Relaxed structures from a DFT study of the reaction Ge2H6(g) → GeH3* + GeH3* (dissociative adsorption) at the two atoms of one dimer (bare Ge and bare Ge) on otherwise H-covered Si0.75Ge0.25(001)-2×1, strained to the lattice of Si (−1.0%)

They can include metastable forms and reference structures, such as a clean host or a free molecule. Learned potentials proposed many of the starting structures, and made any amorphous part.

A slab (Ge31H52Si83), relaxed in r2SCAN+rVV10 with the first 64 atoms held:
166
Lattice="15.3748 0 0 0 15.3748 0 0 0 27.5" pbc="T T F"
H 1.922 0.796 6.033
H 5.766 0.796 6.033
H 9.609 0.796 6.033
H 13.453 0.758 6
H 1.922 3.047 6.033
H 5.766 3.047 6.033
H 9.609 3.047 6.033
H 13.453 3.085 6
H 1.922 4.64 6.033
H 5.766 4.64 6.033
H 9.609 4.602 6
H 13.453 4.602 6
H 1.922 6.891 6.033
H 5.766 6.891 6.033
H 9.609 6.929 6
H 13.453 6.929 6
H 1.922 8.446 6
H 5.766 8.483 6.033
H 9.609 8.483 6.033
H 13.453 8.483 6.033
H 5.766 10.735 6.033
H 9.609 10.735 6.033
H 13.453 10.735 6.033
H 1.922 10.773 6
H 1.922 12.327 6.033
H 5.766 12.327 6.033
H 9.609 12.327 6.033
H 13.453 12.327 6.033
H 1.922 14.579 6.033
H 5.766 14.579 6.033
H 9.609 14.579 6.033
H 13.453 14.579 6.033
Si 1.922 1.922 7.009
Si 5.766 1.922 7.009
Si 9.609 1.922 7.009
Ge 13.453 1.922 7.009
Si 1.922 5.766 7.009
Si 5.766 5.766 7.009
Ge 9.609 5.766 7.009
Ge 13.453 5.766 7.009
Ge 1.922 9.609 7.009
Si 5.766 9.609 7.009
Si 9.609 9.609 7.009
Si 13.453 9.609 7.009
Si 1.922 13.453 7.009
Si 5.766 13.453 7.009
Si 9.609 13.453 7.009
Si 13.453 13.453 7.009
Si 0 1.922 8.391
Ge 3.844 1.922 8.391
Si 7.687 1.922 8.391
Si 11.531 1.922 8.391
Ge 0 5.766 8.391
Si 3.844 5.766 8.391
Si 7.687 5.766 8.391
Si 11.531 5.766 8.391
Si 0 9.609 8.391
Si 3.844 9.609 8.391
Si 7.687 9.609 8.391
Si 11.531 9.609 8.391
Ge 0 13.453 8.391
Ge 3.844 13.453 8.391
Si 7.687 13.453 8.391
Si 11.531 13.453 8.391
Si 7.638 3.848 9.742
Si 11.577 3.845 9.742
Si 7.678 11.532 9.737
Si 11.543 11.531 9.742
Si 7.658 -0.001 9.757
Ge 11.563 -0.001 9.793
Si 15.345 0.025 9.779
Si 15.346 3.818 9.777
Si 3.862 3.868 9.769
Si 0.006 7.712 9.765
Si 3.867 7.689 9.752
Ge 7.65 7.685 9.795
Ge 11.541 7.688 9.781
Si 3.858 11.507 9.763
Si 15.372 11.506 9.763
Ge 3.873 15.37 9.839
Si 9.607 11.536 11.043
Si 1.883 0.003 11.104
Si 9.576 0 11.08
Si 1.916 3.842 11.061
Ge 9.608 3.855 11.072
Si 1.933 7.688 11.063
Si 9.607 7.695 11.13
Si 1.928 11.52 11.064
Si 13.483 0.009 11.244
Si 5.758 3.85 11.179
Si 13.447 3.807 11.2
Si 5.723 7.688 11.214
Ge 13.492 7.71 11.245
Ge 5.775 11.546 11.212
Ge 13.458 11.537 11.215
Si 5.807 15.35 11.238
Si 1.913 1.933 12.395
Si 9.602 1.905 12.411
Si 1.908 5.761 12.387
Si 1.926 9.603 12.395
Si 9.583 9.636 12.401
Si 1.921 13.441 12.394
Si 9.589 13.447 12.374
Si 9.599 5.79 12.458
Ge 5.743 1.928 12.624
Si 13.419 1.921 12.633
Ge 5.755 5.759 12.638
Si 13.491 13.475 12.637
Ge 13.469 5.724 12.675
Ge 5.792 9.586 12.683
Si 13.468 9.626 12.682
Si 5.785 13.468 12.66
Ge 0.076 1.931 13.923
Si 3.704 1.944 13.892
Si 11.411 1.917 13.893
Si 11.427 5.722 13.949
Si 0.142 5.753 13.933
Si 3.705 5.758 13.887
Si 0.12 9.611 13.905
Si 3.721 9.581 13.904
Si 11.426 9.669 13.868
Si 0.117 13.437 13.9
Si 7.808 13.434 13.897
Si 3.744 13.454 13.871
Ge 11.441 13.462 13.894
Ge 7.789 1.901 13.954
Ge 7.791 5.883 14.008
Si 7.836 9.55 13.965
Ge 10.533 7.721 14.929
Si 10.812 0.019 15.144
Si 3.149 3.851 15.129
Si 0.738 7.691 15.119
Si 3.135 7.669 15.122
Si 0.698 11.526 15.136
Si 8.382 11.517 15.117
Si 10.785 11.529 15.137
Si 0.693 15.343 15.141
Ge 3.133 -0.001 15.15
Si 10.831 3.811 15.161
Si 0.756 3.855 15.17
Ge 8.397 3.866 15.233
Ge 3.141 11.527 15.154
Si 8.413 15.319 15.157
Ge 8.11 7.767 15.625
H 11.375 0.015 16.527
H 11.429 3.783 16.529
H 3.719 3.85 16.509
H 0.221 7.702 16.521
H 3.672 7.66 16.516
H 0.143 11.523 16.523
H 11.35 11.508 16.521
H 7.861 11.552 16.517
H 0.147 15.332 16.53
H 7.878 15.294 16.55
H 0.243 3.84 16.571
H 13.675 5.397 16.611
H 13.357 9.159 16.65
H 3.703 11.547 16.583
H 3.704 15.369 16.575
H 7.889 3.822 16.683
H 11.238 7.875 16.688
Ge 12.541 8.225 17.531
Ge 13.503 6.071 17.962
H 14.844 6.208 18.665
H 11.974 8.974 18.73
H 12.531 5.277 18.824

A slab (Ge31H52Si83), relaxed in r2SCAN+rVV10 with the first 64 atoms held:
166
Lattice="15.3748 0 0 0 15.3748 0 0 0 27.5" pbc="T T F"
H 1.922 0.796 6.033
H 5.766 0.796 6.033
H 9.609 0.796 6.033
H 13.453 0.758 6
H 1.922 3.047 6.033
H 5.766 3.047 6.033
H 9.609 3.047 6.033
H 13.453 3.085 6
H 1.922 4.64 6.033
H 5.766 4.64 6.033
H 9.609 4.602 6
H 13.453 4.602 6
H 1.922 6.891 6.033
H 5.766 6.891 6.033
H 9.609 6.929 6
H 13.453 6.929 6
H 1.922 8.446 6
H 5.766 8.483 6.033
H 9.609 8.483 6.033
H 13.453 8.483 6.033
H 5.766 10.735 6.033
H 9.609 10.735 6.033
H 13.453 10.735 6.033
H 1.922 10.773 6
H 1.922 12.327 6.033
H 5.766 12.327 6.033
H 9.609 12.327 6.033
H 13.453 12.327 6.033
H 1.922 14.579 6.033
H 5.766 14.579 6.033
H 9.609 14.579 6.033
H 13.453 14.579 6.033
Si 1.922 1.922 7.009
Si 5.766 1.922 7.009
Si 9.609 1.922 7.009
Ge 13.453 1.922 7.009
Si 1.922 5.766 7.009
Si 5.766 5.766 7.009
Ge 9.609 5.766 7.009
Ge 13.453 5.766 7.009
Ge 1.922 9.609 7.009
Si 5.766 9.609 7.009
Si 9.609 9.609 7.009
Si 13.453 9.609 7.009
Si 1.922 13.453 7.009
Si 5.766 13.453 7.009
Si 9.609 13.453 7.009
Si 13.453 13.453 7.009
Si 0 1.922 8.391
Ge 3.844 1.922 8.391
Si 7.687 1.922 8.391
Si 11.531 1.922 8.391
Ge 0 5.766 8.391
Si 3.844 5.766 8.391
Si 7.687 5.766 8.391
Si 11.531 5.766 8.391
Si 0 9.609 8.391
Si 3.844 9.609 8.391
Si 7.687 9.609 8.391
Si 11.531 9.609 8.391
Ge 0 13.453 8.391
Ge 3.844 13.453 8.391
Si 7.687 13.453 8.391
Si 11.531 13.453 8.391
Si 7.629 3.845 9.736
Si 11.574 3.844 9.74
Si 7.686 11.529 9.743
Si 11.546 11.529 9.744
Si 7.658 0.001 9.757
Ge 11.563 -0.001 9.793
Si 15.346 0.026 9.779
Si 15.345 3.818 9.775
Si 3.858 3.868 9.769
Si 0.005 7.714 9.765
Si 3.867 7.69 9.752
Ge 7.65 7.687 9.795
Ge 11.541 7.689 9.781
Si -0.001 11.505 9.765
Si 3.861 11.507 9.763
Ge 3.873 15.372 9.839
Si 1.884 0.011 11.104
Si 1.913 3.846 11.061
Ge 9.598 3.84 11.058
Si 1.933 7.694 11.063
Si 9.606 7.693 11.129
Si 1.931 11.524 11.064
Si 9.617 11.521 11.057
Si 9.576 15.369 11.081
Si 13.483 0.009 11.243
Si 5.753 3.849 11.178
Si 13.446 3.806 11.195
Si 5.723 7.686 11.215
Ge 13.492 7.718 11.245
Ge 5.78 11.545 11.213
Ge 13.459 11.536 11.218
Si 5.807 15.355 11.239
Si 1.908 1.941 12.4
Si 9.6 1.899 12.41
Si 1.904 5.767 12.384
Si 9.579 5.772 12.429
Si 1.93 9.609 12.398
Si 9.601 9.619 12.429
Si 1.927 13.448 12.39
Si 9.591 13.442 12.375
Ge 5.738 1.932 12.631
Si 13.418 1.922 12.631
Ge 5.746 5.756 12.639
Si 13.494 13.476 12.638
Ge 13.465 5.728 12.661
Ge 5.8 9.583 12.683
Si 13.472 9.63 12.694
Si 5.789 13.472 12.657
Ge 0.07 1.941 13.928
Si 11.41 1.916 13.892
Si 3.696 1.955 13.9
Si 11.406 5.707 13.895
Si 0.134 5.767 13.923
Si 3.696 5.76 13.89
Si 0.128 9.623 13.913
Si 3.729 9.583 13.902
Si 11.447 9.656 13.918
Si 0.124 13.448 13.894
Si 7.809 13.432 13.897
Si 3.752 13.464 13.866
Ge 11.443 13.462 13.894
Ge 7.788 1.9 13.957
Ge 7.787 5.876 14
Si 7.84 9.543 13.974
Ge 10.533 7.681 14.926
Si 10.813 0.018 15.144
Si 10.837 3.818 15.149
Si 3.125 3.861 15.14
Si 0.736 7.698 15.12
Si 3.134 7.676 15.123
Si 0.724 11.546 15.129
Ge 3.162 11.536 15.145
Si 8.379 11.516 15.119
Si 10.78 11.536 15.148
Si 0.693 15.351 15.142
Ge 3.133 0.005 15.151
Si 0.728 3.875 15.174
Ge 8.403 3.865 15.232
Si 8.414 15.317 15.157
Ge 8.112 7.75 15.625
H 11.376 0.015 16.527
H 11.459 3.827 16.508
H 3.699 3.862 16.518
H 0.219 7.693 16.522
H 3.671 7.663 16.516
H 0.206 11.571 16.528
H 7.866 11.553 16.523
H 11.32 11.553 16.54
H 0.147 15.33 16.531
H 0.18 3.893 16.564
H 13.653 10.055 16.646
H 3.714 11.554 16.578
H 7.88 15.29 16.551
H 3.704 15.372 16.576
H 7.896 3.826 16.683
H 13.348 6.295 16.664
H 11.229 7.58 16.682
Ge 12.521 7.224 17.54
Ge 13.471 9.378 17.994
H 11.932 6.466 18.722
H 14.809 9.252 18.705
H 12.482 10.164 18.843

A slab (Ge31H52Si83), relaxed in r2SCAN+rVV10 with the first 64 atoms held:
166
Lattice="15.3748 0 0 0 15.3748 0 0 0 27.5" pbc="T T F"
H 1.922 0.796 6.033
H 5.766 0.796 6.033
H 9.609 0.796 6.033
H 13.453 0.758 6
H 1.922 3.047 6.033
H 5.766 3.047 6.033
H 9.609 3.047 6.033
H 13.453 3.085 6
H 1.922 4.64 6.033
H 5.766 4.64 6.033
H 9.609 4.602 6
H 13.453 4.602 6
H 1.922 6.891 6.033
H 5.766 6.891 6.033
H 9.609 6.929 6
H 13.453 6.929 6
H 1.922 8.446 6
H 5.766 8.483 6.033
H 9.609 8.483 6.033
H 13.453 8.483 6.033
H 5.766 10.735 6.033
H 9.609 10.735 6.033
H 13.453 10.735 6.033
H 1.922 10.773 6
H 1.922 12.327 6.033
H 5.766 12.327 6.033
H 9.609 12.327 6.033
H 13.453 12.327 6.033
H 1.922 14.579 6.033
H 5.766 14.579 6.033
H 9.609 14.579 6.033
H 13.453 14.579 6.033
Si 1.922 1.922 7.009
Si 5.766 1.922 7.009
Si 9.609 1.922 7.009
Ge 13.453 1.922 7.009
Si 1.922 5.766 7.009
Si 5.766 5.766 7.009
Ge 9.609 5.766 7.009
Ge 13.453 5.766 7.009
Ge 1.922 9.609 7.009
Si 5.766 9.609 7.009
Si 9.609 9.609 7.009
Si 13.453 9.609 7.009
Si 1.922 13.453 7.009
Si 5.766 13.453 7.009
Si 9.609 13.453 7.009
Si 13.453 13.453 7.009
Si 0 1.922 8.391
Ge 3.844 1.922 8.391
Si 7.687 1.922 8.391
Si 11.531 1.922 8.391
Ge 0 5.766 8.391
Si 3.844 5.766 8.391
Si 7.687 5.766 8.391
Si 11.531 5.766 8.391
Si 0 9.609 8.391
Si 3.844 9.609 8.391
Si 7.687 9.609 8.391
Si 11.531 9.609 8.391
Ge 0 13.453 8.391
Ge 3.844 13.453 8.391
Si 7.687 13.453 8.391
Si 11.531 13.453 8.391
Si 7.631 3.847 9.74
Si 11.574 3.845 9.741
Si 7.68 11.53 9.741
Si 11.544 11.53 9.742
Si 7.655 0 9.757
Si 15.347 0.025 9.778
Si 15.347 3.818 9.775
Si 3.861 3.869 9.772
Si 0.008 7.713 9.763
Si 3.869 7.689 9.753
Ge 7.648 7.685 9.796
Ge 11.54 7.688 9.78
Si 0.001 11.507 9.762
Si 3.862 11.507 9.765
Ge 3.871 15.371 9.84
Ge 11.563 15.373 9.792
Si 9.61 11.53 11.048
Si 1.883 0.007 11.107
Si 1.915 3.845 11.063
Ge 9.601 3.848 11.065
Si 1.935 7.691 11.062
Si 9.605 7.691 11.129
Si 1.931 11.523 11.065
Si 9.576 15.369 11.077
Si 13.484 0.009 11.24
Si 13.447 3.805 11.193
Si 5.756 3.854 11.185
Si 5.723 7.687 11.221
Ge 13.493 7.713 11.238
Ge 5.778 11.542 11.219
Ge 13.461 11.541 11.209
Si 5.805 15.351 11.242
Si 1.908 1.938 12.401
Si 9.599 1.899 12.405
Si 1.906 5.766 12.387
Si 9.586 5.779 12.445
Si 1.931 9.606 12.395
Si 9.589 9.628 12.41
Si 1.922 13.444 12.394
Si 9.59 13.444 12.375
Ge 5.736 1.931 12.631
Si 13.42 1.921 12.627
Si 13.493 13.477 12.634
Ge 13.469 5.724 12.659
Ge 5.752 5.761 12.654
Ge 5.798 9.581 12.696
Si 13.478 9.632 12.672
Si 5.785 13.468 12.664
Ge 0.069 1.938 13.928
Si 11.411 1.913 13.883
Si 3.695 1.952 13.902
Si 11.421 5.714 13.911
Si 0.134 5.765 13.924
Si 3.694 5.763 13.898
Si 0.124 9.617 13.901
Si 3.72 9.581 13.912
Si 11.445 9.676 13.866
Si 0.118 13.441 13.898
Si 7.81 13.431 13.899
Si 3.744 13.457 13.874
Ge 11.444 13.463 13.891
Ge 7.788 1.897 13.951
Ge 7.797 5.885 14.021
Si 7.848 9.544 13.98
Ge 10.573 7.715 14.916
Si 10.815 0.02 15.141
Si 10.841 3.81 15.146
Si 3.124 3.859 15.142
Si 0.714 7.698 15.126
Si 3.115 7.675 15.133
Si 0.697 11.531 15.134
Si 8.393 11.517 15.122
Si 10.796 11.53 15.14
Si 0.689 15.347 15.142
Ge 3.128 0.003 15.153
Si 0.726 3.872 15.174
Ge 8.405 3.857 15.231
Ge 3.139 11.531 15.156
Si 8.416 15.318 15.156
Ge 8.155 7.765 15.645
H 11.38 0.019 16.523
H 11.464 3.785 16.505
H 3.695 3.857 16.521
H 0.168 7.707 16.518
H 3.655 7.664 16.525
H 11.629 7.95 16.508
H 0.14 11.526 16.52
H 11.366 11.513 16.521
H 7.873 11.556 16.522
H 0.142 15.331 16.531
H 0.179 3.887 16.564
H 3.7 11.553 16.585
H 7.882 15.295 16.55
H 3.697 15.371 16.579
H 7.895 3.799 16.681
H 13.247 6.095 16.753
Ge 12.347 7.011 17.572
H 9.536 5.434 17.847
H 13.183 8.005 18.372
Ge 10.597 5.931 18.811
H 11.205 4.766 19.58
H 10.005 6.943 19.778

A slab (Ge31H52Si83), relaxed in r2SCAN+rVV10 with the first 64 atoms held:
166
Lattice="15.3748 0 0 0 15.3748 0 0 0 27.5" pbc="T T F"
H 1.922 0.796 6.033
H 5.766 0.796 6.033
H 9.609 0.796 6.033
H 13.453 0.758 6
H 1.922 3.047 6.033
H 5.766 3.047 6.033
H 9.609 3.047 6.033
H 13.453 3.085 6
H 1.922 4.64 6.033
H 5.766 4.64 6.033
H 9.609 4.602 6
H 13.453 4.602 6
H 1.922 6.891 6.033
H 5.766 6.891 6.033
H 9.609 6.929 6
H 13.453 6.929 6
H 1.922 8.446 6
H 5.766 8.483 6.033
H 9.609 8.483 6.033
H 13.453 8.483 6.033
H 5.766 10.735 6.033
H 9.609 10.735 6.033
H 13.453 10.735 6.033
H 1.922 10.773 6
H 1.922 12.327 6.033
H 5.766 12.327 6.033
H 9.609 12.327 6.033
H 13.453 12.327 6.033
H 1.922 14.579 6.033
H 5.766 14.579 6.033
H 9.609 14.579 6.033
H 13.453 14.579 6.033
Si 1.922 1.922 7.009
Si 5.766 1.922 7.009
Si 9.609 1.922 7.009
Ge 13.453 1.922 7.009
Si 1.922 5.766 7.009
Si 5.766 5.766 7.009
Ge 9.609 5.766 7.009
Ge 13.453 5.766 7.009
Ge 1.922 9.609 7.009
Si 5.766 9.609 7.009
Si 9.609 9.609 7.009
Si 13.453 9.609 7.009
Si 1.922 13.453 7.009
Si 5.766 13.453 7.009
Si 9.609 13.453 7.009
Si 13.453 13.453 7.009
Si 0 1.922 8.391
Ge 3.844 1.922 8.391
Si 7.687 1.922 8.391
Si 11.531 1.922 8.391
Ge 0 5.766 8.391
Si 3.844 5.766 8.391
Si 7.687 5.766 8.391
Si 11.531 5.766 8.391
Si 0 9.609 8.391
Si 3.844 9.609 8.391
Si 7.687 9.609 8.391
Si 11.531 9.609 8.391
Ge 0 13.453 8.391
Ge 3.844 13.453 8.391
Si 7.687 13.453 8.391
Si 11.531 13.453 8.391
Si 7.632 3.846 9.739
Si 11.575 3.843 9.739
Si 7.683 11.53 9.741
Si 11.547 11.531 9.741
Si 7.657 0 9.759
Si 15.347 0.025 9.778
Si 15.345 3.817 9.774
Si 3.856 3.868 9.769
Si 0.004 7.713 9.765
Si 3.865 7.689 9.753
Ge 7.653 7.686 9.795
Ge 11.545 7.688 9.782
Si 3.855 11.509 9.762
Si 15.372 11.506 9.764
Ge 3.873 15.371 9.842
Ge 11.564 15.373 9.793
Si 9.616 11.529 11.047
Si 1.883 0.007 11.107
Si 1.913 3.844 11.063
Ge 9.601 3.846 11.061
Si 1.933 7.691 11.063
Si 9.608 7.693 11.129
Si 1.928 11.522 11.066
Si 9.577 15.371 11.082
Si 13.485 0.008 11.241
Si 5.752 3.846 11.178
Si 13.447 3.806 11.194
Si 5.726 7.688 11.213
Ge 13.494 7.714 11.249
Ge 13.459 11.535 11.215
Ge 5.774 11.553 11.209
Si 5.808 15.354 11.245
Si 1.908 1.938 12.401
Si 9.606 1.903 12.411
Si 1.901 5.765 12.386
Si 9.618 5.775 12.434
Si 1.926 9.606 12.398
Si 9.634 9.631 12.408
Si 1.921 13.444 12.395
Si 9.594 13.443 12.375
Ge 5.737 1.933 12.637
Si 13.421 1.92 12.627
Ge 5.725 5.757 12.637
Si 13.495 13.476 12.633
Ge 13.461 5.719 12.664
Ge 5.77 9.59 12.676
Si 13.465 9.633 12.688
Si 5.784 13.47 12.667
Ge 0.07 1.938 13.928
Si 11.418 1.915 13.89
Si 3.694 1.952 13.904
Si 11.415 5.741 13.918
Si 0.13 5.764 13.922
Si 3.684 5.761 13.902
Si 0.12 9.615 13.903
Si 3.711 9.582 13.919
Si 7.839 9.641 13.909
Si 11.442 9.633 13.911
Si 0.117 13.44 13.9
Si 7.813 13.441 13.899
Si 3.743 13.458 13.876
Ge 11.447 13.46 13.891
Ge 7.794 1.897 13.957
Ge 7.791 5.776 13.961
Si 10.823 0.017 15.142
Si 3.12 3.855 15.146
Si 0.705 7.695 15.129
Si 3.106 7.672 15.136
Si 0.693 11.529 15.137
Si 8.417 11.544 15.137
Si 10.821 11.526 15.148
Si 0.687 15.347 15.143
Ge 3.127 0.002 15.155
Si 10.881 3.824 15.151
Si 0.722 3.873 15.175
Ge 10.896 7.691 15.198
Ge 8.403 7.75 15.238
Ge 3.136 11.534 15.161
Si 8.425 15.32 15.161
Ge 8.448 3.832 15.259
H 11.386 0.012 16.525
H 11.486 3.808 16.516
H 3.697 3.858 16.523
H 0.164 7.701 16.52
H 3.644 7.657 16.528
H 0.138 11.527 16.522
H 7.863 11.545 16.524
H 11.366 11.548 16.538
H 0.142 15.331 16.532
H 0.176 3.886 16.564
H 3.702 11.553 16.588
H 7.886 15.293 16.553
H 3.698 15.37 16.58
H 7.906 3.822 16.695
H 13.18 6.904 17.394
Ge 11.817 7.591 17.43
H 6.084 8.424 17.423
Ge 7.507 7.873 17.476
H 11.978 8.985 18.028
H 7.48 6.495 18.13
H 10.886 6.776 18.325
H 8.362 8.806 18.329

A slab (Ge31H52Si83), relaxed in r2SCAN+rVV10 with the first 64 atoms held:
166
Lattice="15.3748 0 0 0 15.3748 0 0 0 27.5" pbc="T T F"
H 1.922 0.796 6.033
H 5.766 0.796 6.033
H 9.609 0.796 6.033
H 13.453 0.758 6
H 1.922 3.047 6.033
H 5.766 3.047 6.033
H 9.609 3.047 6.033
H 13.453 3.085 6
H 1.922 4.64 6.033
H 5.766 4.64 6.033
H 9.609 4.602 6
H 13.453 4.602 6
H 1.922 6.891 6.033
H 5.766 6.891 6.033
H 9.609 6.929 6
H 13.453 6.929 6
H 1.922 8.446 6
H 5.766 8.483 6.033
H 9.609 8.483 6.033
H 13.453 8.483 6.033
H 5.766 10.735 6.033
H 9.609 10.735 6.033
H 13.453 10.735 6.033
H 1.922 10.773 6
H 1.922 12.327 6.033
H 5.766 12.327 6.033
H 9.609 12.327 6.033
H 13.453 12.327 6.033
H 1.922 14.579 6.033
H 5.766 14.579 6.033
H 9.609 14.579 6.033
H 13.453 14.579 6.033
Si 1.922 1.922 7.009
Si 5.766 1.922 7.009
Si 9.609 1.922 7.009
Ge 13.453 1.922 7.009
Si 1.922 5.766 7.009
Si 5.766 5.766 7.009
Ge 9.609 5.766 7.009
Ge 13.453 5.766 7.009
Ge 1.922 9.609 7.009
Si 5.766 9.609 7.009
Si 9.609 9.609 7.009
Si 13.453 9.609 7.009
Si 1.922 13.453 7.009
Si 5.766 13.453 7.009
Si 9.609 13.453 7.009
Si 13.453 13.453 7.009
Si 0 1.922 8.391
Ge 3.844 1.922 8.391
Si 7.687 1.922 8.391
Si 11.531 1.922 8.391
Ge 0 5.766 8.391
Si 3.844 5.766 8.391
Si 7.687 5.766 8.391
Si 11.531 5.766 8.391
Si 0 9.609 8.391
Si 3.844 9.609 8.391
Si 7.687 9.609 8.391
Si 11.531 9.609 8.391
Ge 0 13.453 8.391
Ge 3.844 13.453 8.391
Si 7.687 13.453 8.391
Si 11.531 13.453 8.391
Si 7.635 3.847 9.74
Si 11.578 3.843 9.738
Si 7.681 11.53 9.74
Si 11.545 11.531 9.742
Si 7.657 0 9.759
Ge 11.564 -0.001 9.793
Si 15.347 0.025 9.778
Si 15.347 3.818 9.775
Si 3.857 3.867 9.768
Si 0.004 7.713 9.765
Si 3.865 7.69 9.753
Ge 7.654 7.685 9.795
Ge 11.545 7.689 9.782
Si 3.854 11.508 9.762
Si 15.371 11.506 9.763
Ge 3.873 15.371 9.842
Si 9.611 11.529 11.047
Si 1.883 0.006 11.107
Si 1.915 3.844 11.063
Ge 9.607 3.846 11.061
Si 1.933 7.691 11.063
Si 9.608 7.693 11.13
Si 1.926 11.522 11.066
Si 9.577 15.372 11.081
Si 13.485 0.009 11.241
Si 5.754 3.845 11.177
Si 13.448 3.807 11.195
Si 5.726 7.688 11.213
Ge 13.493 7.713 11.249
Ge 13.457 11.535 11.215
Ge 5.772 11.554 11.209
Si 5.808 15.354 11.245
Si 1.909 1.938 12.401
Si 9.606 1.903 12.411
Si 1.907 5.765 12.385
Si 9.632 5.775 12.435
Si 1.921 9.605 12.397
Si 9.622 9.631 12.409
Si 1.921 13.443 12.396
Si 9.594 13.444 12.375
Ge 5.738 1.933 12.637
Si 13.422 1.92 12.627
Ge 5.728 5.756 12.634
Si 13.494 13.476 12.633
Ge 13.464 5.719 12.666
Ge 5.767 9.591 12.676
Si 13.462 9.633 12.687
Si 5.784 13.47 12.667
Ge 0.071 1.938 13.928
Si 11.418 1.916 13.889
Si 3.695 1.952 13.904
Si 11.424 5.743 13.932
Si 0.135 5.762 13.918
Si 3.689 5.761 13.903
Ge 7.798 5.774 13.948
Si 0.115 9.613 13.904
Si 3.706 9.583 13.916
Si 7.83 9.642 13.921
Si 11.434 9.635 13.901
Si 0.117 13.439 13.9
Si 7.814 13.44 13.899
Si 3.742 13.457 13.876
Ge 11.447 13.462 13.891
Ge 7.795 1.896 13.958
Si 10.824 0.019 15.142
Si 3.123 3.856 15.146
Si 0.707 7.692 15.128
Si 3.107 7.674 15.134
Si 0.69 11.528 15.138
Si 8.417 11.547 15.142
Si 10.821 11.526 15.145
Si 0.687 15.346 15.143
Ge 3.127 0.002 15.155
Si 10.882 3.822 15.156
Si 0.725 3.873 15.175
Ge 8.398 7.741 15.236
Ge 10.892 7.702 15.198
Ge 3.134 11.533 15.161
Si 8.426 15.319 15.161
Ge 8.448 3.835 15.256
H 11.387 0.014 16.524
H 11.482 3.79 16.522
H 3.699 3.857 16.523
H 0.169 7.687 16.519
H 3.645 7.666 16.526
H 0.134 11.525 16.523
H 11.373 11.538 16.532
H 7.869 11.561 16.53
H 0.142 15.331 16.532
H 0.179 3.889 16.563
H 3.702 11.549 16.587
H 7.888 15.293 16.553
H 3.699 15.369 16.58
H 7.901 3.837 16.691
H 13.218 8.238 17.444
H 6.102 7.094 17.457
Ge 7.515 7.672 17.484
Ge 11.755 7.809 17.451
H 11.636 6.451 18.137
H 7.47 9.064 18.107
H 10.949 8.832 18.248
H 8.394 6.774 18.351
